Relaxed surfaces of HfZrSb2Co2 (P-4m2)

Miller indices refer to the conventional cell with roughly a = 4.3 Å, c = 6.0 Å. A slab's termination, or an adsorbate's site, needn't be the most stable one. Unless it was free, the lattice is the bulk crystal's, which may come from another functional.

A (100) slab (8 Co, 4 Hf, 8 Sb and 4 Zr atoms), relaxed in r2SCAN with the first 12 atoms held:
24
Lattice="4.2763 0 0 0 6.0464 0 0 0 29.9671" pbc="T T F"
Hf 0 0 11.776
Co 2.138 1.503 11.776
Sb 0 3.023 11.776
Sb 2.138 0 13.914
Zr 2.138 3.023 13.914
Co 0 4.543 13.914
Hf 0 0 16.053
Co 2.138 1.503 16.053
Sb 0 3.023 16.053
Sb 2.138 0 18.191
Zr 2.138 3.023 18.191
Co 0 4.543 18.191
Sb 0 3.095 7.334
Hf 0 0.042 7.622
Co 2.138 1.506 7.666
Zr 2.138 2.986 9.585
Co 0 4.597 9.629
Sb 2.138 6.017 9.675
Co 2.138 1.552 20.343
Sb 0 2.992 20.301
Hf 0 6.019 20.369
Co 0 4.528 22.284
Zr 2.138 3.056 22.377
Sb 2.138 0.05 22.599

A (112) slab (10 Co, 5 Hf, 10 Sb and 5 Zr atoms), relaxed in r2SCAN:
30
Lattice="6.0476 0 0 0 8.5518 0 0 0 23.5636" pbc="T T F"
Sb 6.005 2.152 7.36
Sb 5.99 6.397 7.351
Zr 3.003 2.14 7.59
Hf 2.995 6.409 7.631
Co 1.531 4.28 7.678
Co 1.527 8.545 7.679
Co 4.494 2.145 9.629
Hf 0.042 4.277 9.602
Co 4.493 6.404 9.63
Zr 0.054 8.548 9.59
Sb 3.074 0.005 9.674
Sb 3.065 4.268 9.675
Co 1.533 0.007 11.788
Hf 3.016 2.137 11.782
Sb 6.046 2.137 11.782
Co 1.533 4.266 11.776
Sb 0.002 6.413 11.782
Zr 3.017 6.413 11.782
Sb 3.065 0.005 13.889
Co 4.494 2.129 13.935
Sb 3.074 4.268 13.89
Co 4.493 6.421 13.934
Zr 0.054 4.277 13.974
Hf 0.042 8.549 13.962
Co 1.527 4.28 15.884
Hf 2.995 6.416 15.933
Co 1.531 8.546 15.885
Zr 3.003 2.134 15.973
Sb 6.005 2.122 16.204
Sb 5.99 6.428 16.212

A (001) slab (12 Co, 6 Hf, 12 Sb and 6 Zr atoms), relaxed in r2SCAN with the first 22 atoms held:
36
Lattice="6.0476 0 0 0 6.0476 0 0 0 33.1393" pbc="T T F"
Sb 0 0 12.027
Zr 3.024 0 12.027
Zr 0 3.024 12.027
Sb 3.024 3.024 12.027
Co 4.536 1.512 13.546
Co 1.512 4.536 13.546
Hf 0 0 15.05
Sb 3.024 0 15.05
Sb 0 3.024 15.05
Hf 3.024 3.024 15.05
Co 1.512 1.512 16.553
Co 4.536 4.536 16.553
Sb 0 0 18.073
Zr 3.024 0 18.073
Zr 0 3.024 18.073
Sb 3.024 3.024 18.073
Co 4.536 1.512 19.593
Co 1.512 4.536 19.593
Hf 0 0 21.096
Sb 3.024 0 21.096
Sb 0 3.024 21.096
Hf 3.024 3.024 21.096
Co 4.536 1.512 7.812
Sb 0.075 3.099 8.891
Sb 2.949 5.973 8.891
Hf 5.994 0.054 9.08
Hf 3.078 2.97 9.08
Co 1.512 1.512 10.538
Co 4.536 4.536 10.538
Co 1.512 1.512 22.57
Co 4.536 4.536 22.57
Zr 0.046 3.07 24.073
Zr 2.978 6.002 24.073
Sb 5.979 0.069 24.189
Sb 3.093 2.955 24.189
Co 1.512 4.536 25.299

A (101) slab (8 Co, 4 Hf, 8 Sb and 4 Zr atoms), relaxed in r2SCAN with the first 12 atoms held:
24
Lattice="4.2763 0 0 0 7.4058 0 0 0 27.2198" pbc="T T F"
Hf 0 2.467 10.991
Zr 2.138 6.17 10.991
Co 0 0.005 11.869
Co 2.138 3.695 11.859
Sb 2.138 1.233 12.737
Sb 0 4.936 12.737
Zr 2.138 3.701 14.483
Hf 0 7.404 14.483
Co 2.138 1.225 15.351
Co 0 4.942 15.36
Sb 0 2.466 16.228
Sb 2.138 6.169 16.228
Zr 2.138 1.234 7.519
Hf 0 4.934 7.56
Co 0 2.472 8.379
Co 2.138 6.165 8.372
Sb 0 0.006 9.224
Sb 2.138 3.694 9.237
Zr 2.138 1.234 17.991
Hf 0 4.934 17.988
Co 0 2.473 18.84
Co 2.138 6.163 18.84
Sb 2.138 3.711 19.607
Sb 0 7.393 19.614

A (110) slab (10 Co, 5 Hf, 10 Sb and 5 Zr atoms), relaxed in r2SCAN:
30
Lattice="6.0464 0 0 0 6.0476 0 0 0 30.1191" pbc="T T F"
Co 4.542 1.507 7.83
Sb 2.958 3.098 8.906
Sb 0.08 5.976 8.929
Zr 3.081 0.054 9.054
Hf 6.002 2.976 9.1
Co 1.501 1.516 10.555
Co 4.545 4.533 10.555
Hf 6.041 0.005 12.014
Zr 3.029 3.018 12.009
Sb 3.018 6.042 12.047
Sb 0.005 3.028 12.064
Co 4.543 1.51 13.547
Co 1.504 4.536 13.543
Zr 3.023 0.001 15.06
Hf 0 3.022 15.06
Sb 3.023 3.024 15.06
Sb 0 6.046 15.06
Co 1.504 1.51 16.573
Co 4.543 4.536 16.576
Hf 0.005 0.005 18.105
Zr 3.017 3.018 18.11
Sb 6.041 3.028 18.055
Sb 3.028 6.042 18.072
Co 4.545 1.516 19.564
Co 1.502 4.533 19.564
Hf 0.045 2.976 21.019
Zr 2.966 0.054 21.065
Sb 3.089 3.098 21.213
Sb 5.967 5.976 21.19
Co 1.504 1.507 22.289

A (113) slab (28 Co, 14 Hf, 28 Sb and 14 Zr atoms), relaxed in r2SCAN:
84
Lattice="6.0476 0 0 0 21.8037 0 0 0 26.7396" pbc="T T F"
Sb 2.879 21.05 7.422
Zr 5.929 20.935 7.711
Co 4.566 1.209 8.128
Co 1.475 12.348 8.091
Sb 5.899 14.326 8.14
Sb 2.989 3.365 8.207
Hf 0 3.313 8.472
Hf 2.915 14.217 8.511
Co 4.589 5.384 8.935
Co 1.499 16.332 8.901
Sb 3.033 7.553 9.023
Sb 6.044 18.413 9.133
Zr 0.033 7.505 9.229
Zr 3.041 18.533 9.164
Co 1.457 20.555 9.646
Co 4.597 9.574 9.702
Sb 3.077 11.624 9.917
Hf 3.052 0.863 10.025
Hf 0.047 11.812 10.01
Sb 0.028 0.839 10.112
Co 4.487 13.84 10.431
Co 1.48 2.919 10.458
Zr 3.095 5.03 10.816
Zr 0.038 15.914 10.809
Sb 0.066 5.023 10.901
Sb 3.058 15.983 10.868
Co 1.498 7.123 11.257
Co 4.504 18.06 11.265
Hf 3.089 9.183 11.635
Sb 0.07 9.229 11.665
Sb 3.014 20.148 11.717
Hf 6.032 20.108 11.712
Co 4.541 0.409 12.141
Co 1.532 11.318 12.067
Sb 0.004 13.423 12.521
Zr 3.021 13.398 12.473
Zr 0.011 2.523 12.582
Sb 3.042 2.534 12.569
Co 1.513 15.524 12.947
Co 4.582 4.618 12.986
Hf 0.019 6.707 13.37
Sb 3.047 6.707 13.37
Hf 3.011 17.609 13.37
Sb 6.035 17.609 13.37
Co 4.582 8.796 13.753
Co 1.513 19.694 13.793
Zr 0.011 10.891 14.158
Sb 3.042 10.88 14.17
Sb 0.004 21.795 14.218
Zr 3.021 0.016 14.267
Co 4.541 13.005 14.598
Co 1.532 2.096 14.673
Sb 3.014 15.07 15.022
Hf 6.032 15.11 15.028
Sb 0.07 4.185 15.075
Hf 3.089 4.231 15.105
Co 1.498 6.291 15.483
Co 4.504 17.158 15.475
Sb 0.066 8.391 15.839
Zr 3.095 8.384 15.923
Sb 3.058 19.235 15.872
Zr 0.038 19.304 15.931
Co 1.48 10.495 16.282
Co 4.487 21.378 16.308
Sb 0.028 12.575 16.628
Hf 0.047 1.602 16.73
Hf 3.052 12.551 16.714
Sb 3.077 1.79 16.822
Co 4.597 3.84 17.038
Co 1.457 14.663 17.094
Zr 0.033 5.909 17.511
Zr 3.041 16.685 17.575
Sb 6.044 16.805 17.607
Sb 3.033 5.861 17.717
Co 4.589 8.03 17.805
Co 1.499 18.886 17.839
Hf 2.915 21.001 18.228
Hf 0 10.102 18.268
Sb 2.989 10.049 18.532
Co 1.475 1.066 18.649
Co 4.566 12.205 18.611
Sb 5.899 20.891 18.599
Zr 5.929 14.282 19.029
Sb 2.879 14.168 19.317

A (201) slab (12 Co, 6 Hf, 12 Sb and 6 Zr atoms), relaxed in r2SCAN with the first 14 atoms held:
36
Lattice="4.2763 0 0 0 12.8267 0 0 0 27.095" pbc="T T F"
Sb 2.138 4.988 11.532
Hf 0 11.401 11.532
Co 2.138 12.818 12.033
Sb 0 1.425 12.54
Zr 2.138 7.838 12.54
Co 0 9.271 13.046
Hf 0 4.275 13.547
Sb 2.138 10.688 13.547
Co 2.138 5.692 14.049
Zr 2.138 0.712 14.555
Sb 0 7.125 14.555
Co 0 2.145 15.062
Sb 2.138 3.562 15.563
Hf 0 9.975 15.563
Hf 0 12.795 7.67
Co 2.138 1.289 8.159
Sb 0 2.905 8.374
Zr 2.138 9.215 8.526
Co 0 10.674 9.041
Hf 0 5.686 9.498
Sb 2.138 12.035 9.562
Co 2.138 7.131 10.018
Zr 2.138 2.122 10.481
Sb 0 8.523 10.505
Co 0 3.617 11.027
Co 2.138 11.429 16.077
Sb 0 12.807 16.529
Zr 2.138 6.44 16.593
Co 0 7.812 17.071
Hf 0 2.817 17.581
Sb 2.138 9.246 17.637
Co 2.138 4.246 18.088
Sb 0 5.641 18.474
Zr 2.138 12.053 18.492
Co 0 0.732 18.922
Sb 2.138 2.027 19.49

A (111) slab (10 Co, 5 Hf, 10 Sb and 5 Zr atoms), relaxed in r2SCAN with the first 12 atoms held:
30
Lattice="6.0476 0 0 3.0238 6.7604 0 0 0 27.8425" pbc="T T F"
Sb 3.024 1.351 11.557
Zr 6.048 1.351 11.557
Co 7.56 6.076 12.229
Hf 3.024 4.055 12.909
Sb 6.048 4.055 12.909
Co 1.512 2.035 13.589
Sb 3.024 6.759 14.261
Zr 6.048 6.759 14.261
Co 4.536 4.724 14.934
Sb 3.024 2.703 15.613
Hf 6.048 2.703 15.613
Co 4.536 0.682 16.293
Sb 5.924 6.683 7.406
Hf 5.96 0.064 7.718
Co 7.611 4.805 8.323
Zr 3.07 2.646 8.823
Sb 6.077 2.764 8.781
Co 1.463 0.668 9.56
Sb 3.055 5.37 10.248
Hf 6.075 5.416 10.192
Co 4.519 3.371 10.864
Zr 3.055 5.381 17.001
Sb 6.082 5.432 16.951
Co 7.513 3.368 17.621
Hf 3.048 1.409 18.3
Sb 6.081 1.284 18.354
Co 4.54 6.02 18.87
Zr 5.96 3.997 19.555
Sb 2.907 4.125 19.828
Co 4.515 2.159 20.127

A (210) slab (12 Co, 6 Hf, 12 Sb and 6 Zr atoms), relaxed in r2SCAN with the first 18 atoms held:
36
Lattice="6.0464 0 0 0 9.5621 0 0 0 27.4308" pbc="T T F"
Co 1.503 0 11.325
Sb 0 4.781 11.325
Zr 3.023 4.781 11.325
Co 4.543 2.869 12.281
Hf 0 7.65 12.281
Sb 3.023 7.65 12.281
Sb 0 0.956 13.237
Zr 3.023 0.956 13.237
Co 1.503 5.737 13.237
Hf 0 3.825 14.193
Sb 3.023 3.825 14.193
Co 4.543 8.606 14.193
Co 1.503 1.912 15.15
Sb 0 6.693 15.15
Zr 3.023 6.693 15.15
Hf 0 0 16.106
Sb 3.023 0 16.106
Co 4.543 4.781 16.106
Co 1.64 7.541 7.814
Sb 3.237 5.593 8.303
Hf 0.157 5.847 8.63
Sb 6.021 8.719 9.333
Zr 3.008 8.539 9.441
Co 1.532 3.893 9.556
Sb 3.021 1.912 10.272
Hf 6.034 1.911 10.401
Co 4.603 6.708 10.404
Co 1.555 7.628 17.028
Zr 3.005 2.868 17.056
Sb 6.041 2.868 17.142
Co 4.572 0.878 17.861
Hf 6.037 5.804 17.948
Sb 2.996 5.624 18.109
Zr 3.2 8.499 18.836
Sb 0.209 8.739 19.111
Co 4.64 6.812 19.619
